Relaxed structures: I4/mmm WSi2(110) on R-3 MgTiO3(0001)

4 cells of WSi2(110) on 3 of MgTiO3(0001), with [1-1-1] along [10-10]; the film is strained by −2.9% and −3.6% in the plane and +0.8% along its normal. The learned potential PET-MAD placed the film on the substrate, for up to three pairs of terminations. DFT then relaxed up to 6 Å on each side of the interface, with the rest of the substrate held and the rest of the film rigid, and the same atoms of each slab alone.

The strained slab of I4/mmm WSi2(110) alone (48 Si and 24 W atoms), relaxed in r2SCAN+rVV10:
72
Lattice="0 8.7375 0 -7.5669 -4.3688 0 0 0 25.6" pbc="T T F"
Si -3.804 -2.16 6.983
Si -5.053 -0.052 6.984
Si -0.02 0.025 6.983
Si -1.269 2.132 6.984
Si -3.804 2.209 6.983
Si -5.053 4.316 6.984
Si -0.02 4.393 6.983
Si -1.269 6.501 6.984
W -6.32 -2.198 7.178
W -2.536 -0.014 7.178
W -6.32 2.17 7.178
W -2.536 4.355 7.178
Si -6.952 -1.105 9.326
Si -5.688 1.077 9.326
Si -3.169 1.079 9.326
Si -6.952 3.263 9.326
Si -1.905 3.262 9.326
Si -5.688 5.446 9.326
Si -3.169 5.448 9.326
Si -1.905 7.631 9.326
W -4.428 -1.106 9.389
W -0.645 1.078 9.389
W -4.428 3.263 9.389
W -0.645 5.447 9.389
Si -5.061 -0.009 11.643
Si -3.797 2.166 11.643
Si -1.278 2.175 11.643
Si -5.061 4.359 11.643
Si -0.013 4.35 11.643
Si -3.797 6.535 11.643
Si -1.278 6.544 11.643
Si -0.013 8.719 11.643
W -6.321 -2.198 11.653
W -2.537 -0.014 11.653
W -6.321 2.17 11.653
W -2.537 4.355 11.653
Si -6.951 -1.107 13.934
W -4.43 -1.106 13.934
Si -5.691 1.079 13.934
Si -3.168 1.077 13.934
W -0.647 1.078 13.934
Si -6.951 3.262 13.934
W -4.43 3.263 13.934
Si -1.907 3.264 13.934
Si -5.691 5.448 13.934
Si -3.168 5.446 13.934
W -0.647 5.447 13.934
Si -1.907 7.632 13.934
W -6.319 -2.198 16.158
Si -5.061 -0.008 16.239
W -2.536 -0.014 16.158
W -6.319 2.171 16.158
Si -3.793 2.164 16.237
Si -1.277 2.176 16.239
Si -0.01 4.348 16.237
Si -5.061 4.361 16.239
W -2.536 4.355 16.158
Si -3.793 6.533 16.237
Si -1.277 6.545 16.239
Si -0.01 8.717 16.237
W -4.426 -1.107 18.387
W -0.643 1.077 18.387
W -4.426 3.262 18.387
W -0.643 5.446 18.387
Si -5.701 -3.27 18.586
Si -6.938 -1.125 18.585
Si -1.918 -1.086 18.586
Si -5.701 1.099 18.586
Si -3.155 1.059 18.585
Si -6.938 3.243 18.585
Si -1.918 3.283 18.586
Si -3.155 5.428 18.585
